Relaxed crystal structures

RbGeF3 (P21/m), relaxed in r2SCAN:
{"group": "P2_1/m", "cell": {"a": 4.887, "b": 5.769, "c": 7.313, "beta": 106.44}, "sites": [["Rb", "2e", 0.1647, 0.25, 0.3055], ["Ge", "2e", 0.4275, 0.25, 0.8593], ["F", "2e", 0.7975, 0.25, 0.845], ["F", "4f", 0.3218, 0.0243, 0.6756]]}

RbHgF3 (I4/mcm), relaxed in r2SCAN:
{"group": "I4/mcm", "cell": {"a": 6.293, "c": 9.211}, "sites": [["Rb", "4b", 0, 0.5, 0.25], ["Hg", "4c", 0, 0, 0], ["F", "4a", 0, 0, 0.25], ["F", "8h", 0.1931, 0.6931, 0]]}

RbHgF3 (Cmce), relaxed in r2SCAN:
{"group": "Cmce", "cell": {"a": 12.989, "b": 10.177, "c": 6.099}, "sites": [["Rb", "8e", 0.25, 0.1208, 0.25], ["Hg", "8f", 0, 0.1632, 0.6346], ["F", "8d", 0.3938, 0, 0], ["F", "16g", 0.1098, 0.2015, 0.9227]]}

RbHgF3 (P21/m), relaxed in r2SCAN:
{"group": "P2_1/m", "cell": {"a": 11.43, "b": 12.624, "c": 11.574, "beta": 118.4}, "sites": [["Rb", "4f", 0.0805, 0.0002, 0.2188], ["Rb", "4f", 0.214, 0.0169, 0.6371], ["Rb", "4f", 0.3504, 0.5168, 0.056], ["Hg", "2e", 0.0133, 0.25, 0.3969], ["Hg", "2e", 0.1592, 0.25, 0.8307], ["Hg", "2e", 0.3047, 0.25, 0.2355], ["Hg", "2e", 0.5961, 0.25, 0.1369], ["Hg", "2e", 0.7516, 0.25, 0.5509], ["Hg", "2e", 0.8935, 0.25, 0.9885], ["F", "2e", 0.0796, 0.25, 0.2164], ["F", "2e", 0.1682, 0.25, 0.6281], ["F", "2e", 0.3542, 0.25, 0.0526], ["F", "2e", 0.6798, 0.25, 0.9851], ["F", "2e", 0.7837, 0.25, 0.3573], ["F", "2e", 0.9249, 0.25, 0.7841], ["F", "4f", 0.013, 0.0869, 0.3968], ["F", "4f", 0.1068, 0.5883, 0.0157], ["F", "4f", 0.1647, 0.0865, 0.8367], ["F", "4f", 0.2624, 0.592, 0.4542], ["F", "4f", 0.3158, 0.0919, 0.2475], ["F", "4f", 0.4085, 0.5842, 0.8591]]}

RbHgF3 (P21/m), relaxed in r2SCAN:
{"group": "P2_1/m", "cell": {"a": 8.633, "b": 12.592, "c": 11.647, "beta": 97.04}, "sites": [["Rb", "2b", 0.5, 0, 0], ["Rb", "4f", 0.1527, 0.0172, 0.6657], ["Rb", "4f", 0.3455, 0.0022, 0.331], ["Hg", "2e", 0.0733, 0.25, 0.2384], ["Hg", "2e", 0.5799, 0.25, 0.219], ["Hg", "2e", 0.8739, 0.25, 0.5451], ["Hg", "2e", 0.3905, 0.25, 0.5468], ["Hg", "2e", 0.7111, 0.25, 0.8795], ["F", "2e", 0.5241, 0.25, 0.0144], ["F", "2e", 0.8351, 0.25, 0.3334], ["F", "2e", 0.3526, 0.25, 0.3294], ["F", "2e", 0.653, 0.25, 0.6667], ["F", "2e", 0.144, 0.25, 0.6243], ["F", "4f", 0.0693, 0.0921, 0.2274], ["F", "4f", 0.5858, 0.0836, 0.2171], ["F", "4f", 0.8738, 0.0862, 0.5448], ["F", "4f", 0.3927, 0.0877, 0.55], ["F", "4f", 0.7266, 0.0908, 0.8851]]}

RbHgF3 (P21), relaxed in r2SCAN:
{"group": "P2_1", "cell": {"a": 8.585, "b": 12.653, "c": 11.936, "beta": 104.29}, "sites": [["Rb", "2a", 0.5017, 0.0107, -0.0006], ["Rb", "2a", 0.6816, 0.015, 0.6674], ["Rb", "2a", 0.3179, 0.9831, 0.3323], ["Rb", "2a", 0.1842, 0.9985, 0.6677], ["Rb", "2a", 0.8156, 1.003, 0.3333], ["Hg", "2a", 0.0401, 0.2508, 0.2363], ["Hg", "2a", 0.5272, 0.2518, 0.219], ["Hg", "2a", 0.8967, 0.2503, 0.5488], ["Hg", "2a", 0.3889, 0.2501, 0.5441], ["Hg", "2a", 0.2306, 0.2523, 0.8758], ["F", "2a", 0.4832, 0.2433, 0.0152], ["F", "2a", 0.8112, 0.2512, 0.3317], ["F", "2a", 0.3273, 0.2545, 0.3322], ["F", "2a", 0.6703, 0.25, 0.6335], ["F", "2a", 0.1877, 0.2508, 0.6637], ["F", "2a", 0.0394, 0.0935, 0.2274], ["F", "2a", 0.0374, 0.4079, 0.2247], ["F", "2a", 0.52, 0.0861, 0.2192], ["F", "2a", 0.5201, 0.4173, 0.2132], ["F", "2a", 0.9006, 0.0887, 0.5512], ["F", "2a", 0.9009, 0.4119, 0.5503], ["F", "2a", 0.3835, 0.0869, 0.5427], ["F", "2a", 0.384, 0.4133, 0.5438], ["F", "2a", 0.2114, 0.0941, 0.8804], ["F", "2a", 0.2232, 0.4108, 0.8823]]}
